Relaxed point defects in Bi4SeS5 (R-3m)

Each is one defect in a periodic cell, named by the atoms that it adds and removes. Nearby atoms may have rearranged, and its site needn't be the most stable one. Unless it was free, the lattice is the bulk crystal's, which may come from another functional.

One Bi vacancy (Bi27S35Se7, net moment 1 μB), relaxed in r2SCAN+rVV10:
69
Lattice="8.0819 6.9991 0 -10.1024 3.4996 0 -8.0819 -9.3322 18.8477" pbc="T T T"
S -10.095 3.479 0.032
S -6.075 3.51 0.026
S -2.021 3.503 0.037
S 2.025 3.473 0.03
S -4.027 6.991 0.007
S 0.016 7.004 0.03
S 4.05 6.999 0.017
Bi -6.055 1.166 1.868
Bi -2.015 1.163 1.877
Bi -8.08 4.661 1.896
Bi -4.036 4.658 1.887
Bi -0.002 4.657 1.875
Bi 4.053 4.661 1.857
Bi -2.018 8.159 1.886
S -2.016 -1.176 3.293
S -8.081 2.3 3.317
S -4.014 2.345 3.309
S -0.018 2.34 3.308
S -6.081 5.84 3.31
S -2.022 5.801 3.309
S 2.052 5.842 3.254
S -7.955 -0.31 5.973
S 1.799 3.781 5.979
S -3.993 0.031 6.067
S -0.079 -0.009 6.082
S -6.123 3.47 6.092
S -4.137 6.955 6.08
S 0.168 4.781 6.793
Bi -2.053 1.343 7.364
Bi -4.125 -2.281 7.487
Bi -10.233 1.077 7.516
Bi -6.07 1.104 7.481
Bi 1.876 1.117 7.509
Bi -4.117 4.6 7.464
Se -1.969 -1.139 9.323
Se -8.1 2.374 9.33
Se -6.012 5.778 9.332
Se -10.097 -1.17 9.405
Se -4.028 2.326 9.416
Se 0.007 2.351 9.439
Se -6.02 -1.151 9.467
Bi -12.04 0 11.309
Bi -0.009 0.104 11.341
Bi -10.114 -3.532 11.39
Bi -6.051 -3.478 11.389
Bi -4.131 -0.05 11.402
Bi -8.132 -0.029 11.394
Bi -6.052 3.501 11.417
S -6.031 -5.816 12.799
S -12.126 -2.339 12.787
S -8.056 -2.322 12.802
S -4.043 -2.324 12.794
S -10.093 1.131 12.782
S -6.075 1.154 12.817
S -1.967 1.204 12.802
S -12.11 -4.67 15.591
S -8.065 -4.675 15.599
S -4.035 -4.669 15.595
S -10.094 -1.177 15.592
S -6.052 -1.175 15.601
S -2.018 -1.163 15.592
S -8.083 2.329 15.592
Bi -8.073 -7.004 17.009
Bi -14.138 -3.505 17.012
Bi -10.099 -3.503 17.01
Bi -6.051 -3.504 17.016
Bi -2.012 -3.508 17.007
Bi -8.078 -0.005 17.02
Bi -4.032 -0.006 17.01
